Relaxed structures: P-3m1 Mg3Sb2(0001) on P-3m1 SnSe2(0001)

3 cells of Mg3Sb2(0001) on 4 of SnSe2(0001), with [01-10] along [11-20]; the film is strained by −2.9% and −2.9% in the plane and +1.8% along its normal. The learned potential PET-MAD placed the film on the substrate, for up to three pairs of terminations. DFT then relaxed up to 6 Å on each side of the interface, with the rest of the substrate held and the rest of the film rigid, and the same atoms of each slab alone.

The interface (36 Mg, 24 Sb, 32 Se and 16 Sn atoms), relaxed in r2SCAN+rVV10:
108
Lattice="7.669 0 0 -3.8345 6.6416 0 0 0 64.8" pbc="T T F"
Se 1.925 1.112 6.68
Se 5.759 1.112 6.68
Se 0.008 4.433 6.68
Se 3.842 4.433 6.68
Sn 0.008 0.003 8.248
Sn 3.842 0.003 8.248
Sn -1.909 3.324 8.248
Sn 1.925 3.324 8.248
Se 0.005 2.217 9.821
Se 3.839 2.217 9.821
Se -1.912 5.537 9.821
Se 1.922 5.537 9.821
Se 1.917 1.107 12.854
Se 5.752 1.107 12.854
Se 0 4.428 12.854
Se 3.835 4.428 12.854
Sn 0 0 14.43
Sn 3.834 0 14.43
Sn -1.917 3.321 14.43
Sn 1.917 3.321 14.43
Se 0 2.214 16.005
Se 3.835 2.214 16.005
Se -1.917 5.535 16.005
Se 1.917 5.535 16.005
Se 1.917 1.107 19.075
Se 5.752 1.107 19.075
Se 0 4.428 19.075
Se 3.835 4.428 19.075
Sn 0 0 20.65
Sn 3.834 0 20.65
Sn -1.917 3.321 20.65
Sn 1.917 3.321 20.65
Se 0 2.214 22.226
Se 3.835 2.214 22.226
Se -1.917 5.535 22.226
Se 1.917 5.535 22.226
Se 1.901 1.105 25.233
Se 5.827 1.109 25.209
Se 3.808 4.381 25.216
Se -0.032 4.462 25.208
Sn 3.888 0.037 26.735
Sn 1.86 3.342 26.753
Sn 5.748 3.321 26.799
Sn 3.836 6.578 26.766
Se 3.861 2.139 28.428
Se 0.048 2.256 28.416
Se 1.923 5.537 28.45
Se -1.992 5.556 28.42
Mg 4.535 0.952 30.735
Mg 0.659 3.188 30.829
Mg 4.481 5.386 30.793
Sb 7.044 0.943 32.017
Sb 3.216 3.188 32.006
Sb -0.587 5.415 31.996
Mg 1.953 0.971 33.586
Mg 5.782 3.189 33.588
Mg 1.945 5.396 33.611
Sb 4.503 0.975 35.339
Sb 0.667 3.181 35.336
Sb 4.508 5.397 35.336
Mg 7.061 0.971 36.386
Mg 3.226 3.185 36.386
Mg -0.608 5.399 36.386
Mg 4.503 0.969 38.27
Mg 0.669 3.183 38.27
Mg 4.503 5.397 38.27
Sb 7.06 0.971 39.33
Sb 3.226 3.185 39.33
Sb -0.609 5.399 39.33
Mg 1.949 0.97 40.996
Mg 5.784 3.184 40.996
Mg 1.949 5.398 40.996
Sb 4.504 0.971 42.658
Sb 0.67 3.185 42.658
Sb 4.504 5.399 42.658
Mg 7.061 0.971 43.72
Mg 3.226 3.185 43.72
Mg -0.608 5.399 43.72
Mg 4.503 0.969 45.604
Mg 0.669 3.183 45.604
Mg 4.503 5.397 45.604
Sb 7.06 0.971 46.664
Sb 3.226 3.185 46.664
Sb -0.609 5.399 46.664
Mg 1.949 0.97 48.33
Mg 5.784 3.184 48.33
Mg 1.949 5.398 48.33
Sb 4.504 0.971 49.992
Sb 0.67 3.185 49.992
Sb 4.504 5.399 49.992
Mg 7.061 0.971 51.054
Mg 3.226 3.185 51.054
Mg -0.608 5.399 51.054
Mg 4.503 0.969 52.938
Mg 0.669 3.183 52.938
Mg 4.503 5.397 52.938
Sb 7.06 0.97 53.999
Sb 3.226 3.184 53.999
Sb -0.609 5.398 53.999
Mg 1.954 0.97 55.619
Mg 5.789 3.184 55.619
Mg 1.954 5.398 55.619
Sb 4.504 0.974 57.345
Sb 0.67 3.187 57.345
Sb 4.504 5.401 57.345
Mg 7.06 0.975 58.206
Mg 3.225 3.189 58.206
Mg -0.609 5.402 58.206

The strained slab of P-3m1 Mg3Sb2(0001) alone (36 Mg and 24 Sb atoms), relaxed in r2SCAN+rVV10:
60
Lattice="7.669 0 0 -3.8345 6.6416 0 0 0 40.32" pbc="T T F"
Mg 4.502 0.973 6.619
Mg 0.667 3.187 6.619
Mg 4.502 5.401 6.619
Sb 7.058 0.973 7.447
Sb 3.224 3.187 7.447
Sb -0.611 5.401 7.447
Mg 1.948 0.972 9.177
Mg 5.783 3.186 9.177
Mg 1.948 5.399 9.177
Sb 4.506 0.972 10.827
Sb 0.671 3.186 10.827
Sb 4.506 5.399 10.827
Mg 7.062 0.972 11.885
Mg 3.228 3.186 11.885
Mg -0.607 5.4 11.885
Mg 4.505 0.97 13.769
Mg 0.67 3.184 13.769
Mg 4.505 5.397 13.769
Sb 7.062 0.972 14.829
Sb 3.227 3.186 14.829
Sb -0.607 5.399 14.829
Mg 1.951 0.971 16.495
Mg 5.785 3.185 16.495
Mg 1.951 5.399 16.495
Sb 4.506 0.972 18.157
Sb 0.671 3.186 18.157
Sb 4.506 5.399 18.157
Mg 7.062 0.972 19.219
Mg 3.228 3.186 19.219
Mg -0.607 5.4 19.219
Mg 4.505 0.97 21.102
Mg 0.67 3.184 21.102
Mg 4.505 5.397 21.102
Sb 7.062 0.972 22.163
Sb 3.227 3.186 22.163
Sb -0.607 5.399 22.163
Mg 1.951 0.971 23.829
Mg 5.785 3.185 23.829
Mg 1.951 5.399 23.829
Sb 4.506 0.972 25.491
Sb 0.671 3.186 25.491
Sb 4.506 5.399 25.491
Mg 7.062 0.972 26.552
Mg 3.228 3.186 26.552
Mg -0.607 5.4 26.552
Mg 4.505 0.97 28.436
Mg 0.67 3.184 28.436
Mg 4.505 5.397 28.436
Sb 7.062 0.971 29.498
Sb 3.227 3.185 29.498
Sb -0.607 5.399 29.498
Mg 1.956 0.971 31.118
Mg 5.79 3.185 31.118
Mg 1.956 5.399 31.118
Sb 4.506 0.974 32.844
Sb 0.671 3.188 32.844
Sb 4.506 5.402 32.844
Mg 7.061 0.975 33.705
Mg 3.227 3.189 33.705
Mg -0.607 5.403 33.705
